Relaxed structures: P-3m1 SrMg2Bi2(10-11) on P3121 BiPO4(10-10)

3 cells of SrMg2Bi2(10-11) on 3 of BiPO4(10-10), with [11-2-3] along [1-213]; the film is strained by +2.6% and +1.6% in the plane and −0.8% along its normal. The learned potential PET-MAD placed the film on the substrate, for up to three pairs of terminations. DFT then relaxed up to 6 Å on each side of the interface, with the rest of the substrate held and the rest of the film rigid, and the same atoms of each slab alone.

The interface (63 Bi, 36 Mg, 108 O, 27 P and 18 Sr atoms), relaxed in r2SCAN+rVV10:
252
Lattice="6.4439 6.9527 0 -12.8877 6.9527 0 0 0 51.84" pbc="T T F"
O -9.734 8.637 6.563
O -3.291 8.637 6.563
O 3.153 8.637 6.563
O -7.732 6.982 6.854
O -1.288 6.982 6.854
O 5.156 6.982 6.854
P -8.6 7.97 7.545
P -2.156 7.97 7.545
P 4.288 7.97 7.545
Bi -11.417 8.032 7.739
Bi -4.973 8.032 7.739
Bi 1.471 8.032 7.739
O -1.217 2.149 8.103
O -7.661 9.102 8.103
O -1.217 9.102 8.103
O -3.237 4.657 8.599
O 3.207 4.657 8.599
O -3.237 11.609 8.599
O -9.539 7.483 8.727
O -3.096 7.483 8.727
O 3.348 7.483 8.727
O -5.192 2.926 8.83
O 1.252 2.926 8.83
O -5.192 9.879 8.83
Bi -1.199 3.725 9.569
P -4.165 3.913 9.571
P 2.279 3.914 9.571
Bi -7.643 10.678 9.569
Bi -1.199 10.678 9.569
P -4.165 10.866 9.571
O -3.169 3.067 10.447
O -5.09 4.789 10.437
O 1.354 4.789 10.437
O -9.613 10.02 10.447
O -3.169 10.02 10.447
O -5.09 11.741 10.437
O -0.821 1.936 10.932
O -7.265 8.889 10.932
O -0.821 8.889 10.932
O -7.555 4.829 11.787
O -1.111 4.829 11.787
O -7.555 11.781 11.787
O -12.072 7.209 11.867
O -5.628 7.209 11.867
O 0.816 7.209 11.867
P 0 1.528 12.175
P -6.444 8.48 12.175
P 0 8.48 12.175
Bi -9.666 8.619 12.415
Bi -3.222 8.619 12.415
Bi 3.222 8.619 12.415
O 1.028 2.611 12.549
O -9.619 6.088 12.53
O -3.176 6.088 12.53
O 3.268 6.088 12.53
O -5.416 9.564 12.549
O 1.028 9.564 12.549
Bi -5.37 5.143 12.664
Bi 1.074 5.143 12.664
Bi -5.37 12.095 12.664
P -8.592 5.004 12.904
P -2.148 5.004 12.904
P 4.296 5.004 12.904
O -2.99 3.75 13.182
O 3.454 3.75 13.182
O -2.99 10.703 13.182
O -1.028 1.31 13.3
O -7.471 8.263 13.3
O -1.028 8.263 13.3
O -7.75 5.39 14.129
O -1.306 5.39 14.129
O -7.75 12.343 14.129
O -9.898 8.242 14.603
O -3.454 8.242 14.603
O 2.99 8.242 14.603
O -11.767 6.508 14.799
O -5.323 6.508 14.799
O 1.12 6.508 14.799
Bi -7.518 7.097 15.55
Bi -1.074 7.097 15.55
Bi 5.37 7.097 15.55
P -10.74 7.374 15.55
P -4.296 7.374 15.55
P 2.148 7.374 15.55
O -9.712 6.508 16.301
O -3.268 6.508 16.301
O 3.176 6.508 16.301
O -11.582 8.242 16.497
O -5.138 8.242 16.497
O 1.306 8.242 16.497
O -7.286 5.39 16.971
O -0.842 5.39 16.971
O -7.286 12.343 16.971
O -1.12 1.31 17.8
O -7.564 8.263 17.8
O -1.12 8.263 17.8
O -5.602 3.75 17.918
O 0.842 3.75 17.918
O -5.602 10.703 17.918
P -6.444 5.004 18.196
P 0 5.004 18.196
P -6.444 11.957 18.196
Bi -3.222 5.143 18.436
Bi 3.222 5.143 18.436
Bi -3.222 12.095 18.436
O -3.176 2.611 18.551
O -5.416 6.088 18.57
O 1.028 6.088 18.57
O -9.619 9.564 18.551
O -3.175 9.564 18.551
O -5.416 13.04 18.57
Bi 1.074 1.666 18.686
Bi -5.37 8.619 18.686
Bi 1.074 8.619 18.686
P -2.151 1.529 18.925
P -8.569 8.519 18.918
P -2.156 8.47 18.909
O -2.997 7.222 19.202
O 3.459 7.227 19.218
O -7.468 4.749 19.315
O -1.035 4.786 19.323
O -9.351 7.251 19.286
O -7.491 11.774 19.316
O -7.63 9.117 19.96
O -1.314 1.969 20.146
O -1.276 8.83 20.126
O -3.462 4.77 20.643
O 2.943 4.667 20.731
O -3.26 11.865 20.667
O 1.029 3.041 20.761
O -5.336 3.051 20.797
O -5.356 10.547 20.954
Bi -0.988 3.633 21.515
P 2.151 3.701 21.631
P -4.337 3.923 21.577
Bi -1.074 10.346 21.602
Bi -7.509 10.531 21.607
P -4.109 11.072 21.677
O -6.92 8.394 22.07
O 4.816 6.816 22.215
O -11.991 7.334 22.238
O -9.739 9.603 22.167
O -3.241 9.881 22.182
O -3.31 3.027 22.341
O 1.406 7.439 22.344
O -5.171 4.768 22.541
O 1.363 4.349 22.774
O -0.833 8.607 22.865
O -4.383 11.908 22.943
P -0.449 0.525 22.957
O -0.805 2.067 23.014
Bi -10.018 7.25 23.231
P 0.282 7.699 23.401
Bi 3.204 8.023 23.51
P -6.495 8.508 23.527
O -5.074 7.94 23.8
O -0.301 6.386 23.905
O -6.499 10.007 23.852
Mg -5.385 6.024 23.964
O -7.453 7.588 24.322
O 5.989 6.994 24.398
Mg 0.72 4.838 24.546
O 1.06 8.466 24.517
Sr -4.1 10.099 24.709
Bi -2.992 5.601 25.621
Bi -1.537 3.058 26.224
Bi -10.412 7.181 26.233
Mg -7.589 7.553 26.271
Bi -5.969 5.123 26.599
Sr 5.703 6.234 26.579
Bi 2.355 5.559 26.792
Sr 1.401 8.869 26.814
Bi -2.003 8.091 27.015
Bi -6.408 10.002 27.23
Mg -9.31 9.912 27.615
Mg -0.454 5.479 27.797
Mg -4.782 7.725 27.876
Mg -1.958 2.621 29.222
Mg -10.617 7.157 29.425
Mg -6.318 4.84 29.481
Bi 5.857 7.055 30.015
Bi -2.723 11.658 30.013
Bi 1.622 9.324 30.116
Sr 2.576 5.963 30.302
Sr -1.773 8.301 30.406
Sr -6.015 10.623 30.416
Bi -0.765 4.926 30.654
Bi -5.061 7.244 30.654
Bi -9.357 9.562 30.654
Mg 0.668 2.438 31.415
Mg -3.628 4.755 31.415
Mg -7.924 7.073 31.415
Mg 5.652 6.623 32.975
Mg 1.356 8.94 32.975
Mg -2.94 11.258 32.975
Bi 2.792 6.451 33.737
Bi -1.504 8.768 33.737
Bi -5.8 11.086 33.737
Sr -0.521 5.396 34.022
Sr -4.817 7.714 34.022
Sr -9.113 10.031 34.022
Bi 0.46 2.025 34.306
Bi -3.836 4.342 34.306
Bi -8.132 6.66 34.306
Mg -2.403 1.853 35.067
Mg -6.699 4.171 35.067
Mg -10.995 6.489 35.067
Mg 2.58 6.038 36.627
Mg -1.715 8.356 36.627
Mg -6.011 10.673 36.627
Bi -0.279 5.867 37.389
Bi -4.575 8.184 37.389
Bi -8.871 10.502 37.389
Sr 0.704 2.494 37.674
Sr -3.592 4.812 37.674
Sr -7.888 7.13 37.674
Bi -2.611 1.441 37.958
Bi -6.907 3.758 37.958
Bi -11.203 6.076 37.958
Mg 5.266 5.904 38.719
Mg 0.97 8.222 38.719
Mg -3.326 10.54 38.719
Mg -0.491 5.454 40.279
Mg -4.787 7.772 40.279
Mg -9.082 10.089 40.279
Bi 0.946 2.965 41.041
Bi -3.35 5.282 41.041
Bi -7.646 7.6 41.041
Sr -2.367 1.91 41.326
Sr -6.663 4.228 41.326
Sr -10.959 6.545 41.326
Bi 5.044 5.483 41.612
Bi 0.748 7.801 41.612
Bi -3.548 10.118 41.612
Mg 2.176 5.29 42.428
Mg -2.12 7.608 42.428
Mg -6.416 9.925 42.428
Mg 0.682 2.469 43.913
Mg -3.614 4.786 43.913
Mg -7.91 7.104 43.913
Bi -2.133 2.369 44.79
Bi -6.429 4.687 44.79
Bi -10.725 7.004 44.79
Sr 5.322 6.001 44.924
Sr 1.026 8.318 44.924
Sr -3.27 10.636 44.924
Bi 2.003 4.952 45.342
Bi -2.293 7.269 45.342
Bi -6.589 9.587 45.342
Mg -0.849 4.799 45.553
Mg -5.145 7.117 45.553
Mg -9.441 9.434 45.553

The strained slab of P-3m1 SrMg2Bi2(10-11) alone (36 Bi, 36 Mg and 18 Sr atoms), relaxed in r2SCAN+rVV10:
90
Lattice="6.4439 6.9527 0 -12.8877 6.9527 0 0 0 33.6" pbc="T T F"
Mg 0.614 3.322 7.082
Mg -3.682 5.64 7.082
Mg -7.978 7.957 7.082
Bi -2.24 3.16 7.305
Bi -6.536 5.478 7.305
Bi -10.832 7.796 7.305
Bi 1.905 5.758 7.824
Sr 5.195 6.754 7.755
Bi -2.391 8.076 7.824
Sr 0.899 9.072 7.755
Bi -6.687 10.393 7.824
Sr -3.397 11.389 7.755
Mg -0.918 5.65 8.747
Mg -5.214 7.967 8.747
Mg -9.51 10.285 8.747
Mg -2.412 2.818 10.24
Mg -6.708 5.135 10.24
Mg -11.004 7.453 10.24
Bi 5.463 7.267 11.043
Bi 1.167 9.584 11.043
Bi -3.129 11.902 11.043
Sr 2.137 6.193 11.295
Sr -2.159 8.511 11.295
Sr -6.455 10.828 11.295
Bi -1.17 5.163 11.615
Bi -5.466 7.481 11.615
Bi -9.762 9.799 11.615
Mg 0.263 2.675 12.376
Mg -4.033 4.992 12.376
Mg -8.329 7.31 12.376
Mg 5.246 6.859 13.936
Mg 0.951 9.177 13.936
Mg -3.345 11.494 13.936
Bi 2.387 6.688 14.698
Bi -1.909 9.005 14.698
Bi -6.205 11.323 14.698
Sr -0.926 5.633 14.983
Sr -5.222 7.95 14.983
Sr -9.518 10.268 14.983
Bi 0.055 2.262 15.268
Bi -4.241 4.579 15.268
Bi -8.537 6.897 15.268
Mg -2.808 2.09 16.028
Mg -7.104 4.408 16.028
Mg -11.4 6.725 16.028
Mg 2.175 6.275 17.588
Mg -2.121 8.593 17.588
Mg -6.417 10.91 17.588
Bi -0.684 6.103 18.35
Bi -4.98 8.421 18.35
Bi -9.276 10.739 18.35
Sr 0.299 2.731 18.635
Sr -3.997 5.049 18.635
Sr -8.293 7.366 18.635
Bi -3.017 1.677 18.919
Bi -7.312 3.995 18.919
Bi -11.608 6.312 18.919
Mg 4.861 6.141 19.68
Mg 0.565 8.459 19.68
Mg -3.731 10.776 19.68
Mg -0.896 5.691 21.241
Mg -5.192 8.008 21.241
Mg -9.488 10.326 21.241
Bi 0.541 3.202 22.002
Bi -3.755 5.519 22.002
Bi -8.051 7.837 22.002
Sr -2.772 2.147 22.287
Sr -7.068 4.465 22.287
Sr -11.364 6.782 22.287
Bi 4.639 5.72 22.573
Bi 0.343 8.038 22.573
Bi -3.953 10.355 22.573
Mg 1.771 5.527 23.389
Mg -2.525 7.845 23.389
Mg -6.821 10.162 23.389
Mg 0.277 2.705 24.874
Mg -4.019 5.023 24.874
Mg -8.315 7.34 24.874
Bi -2.538 2.606 25.751
Bi -6.834 4.924 25.751
Bi -11.13 7.241 25.751
Sr 4.917 6.237 25.885
Sr 0.621 8.555 25.885
Sr -3.675 10.873 25.885
Bi 1.598 5.188 26.303
Bi -2.698 7.506 26.303
Bi -6.994 9.823 26.303
Mg -1.254 5.036 26.514
Mg -5.55 7.353 26.514
Mg -9.846 9.671 26.514
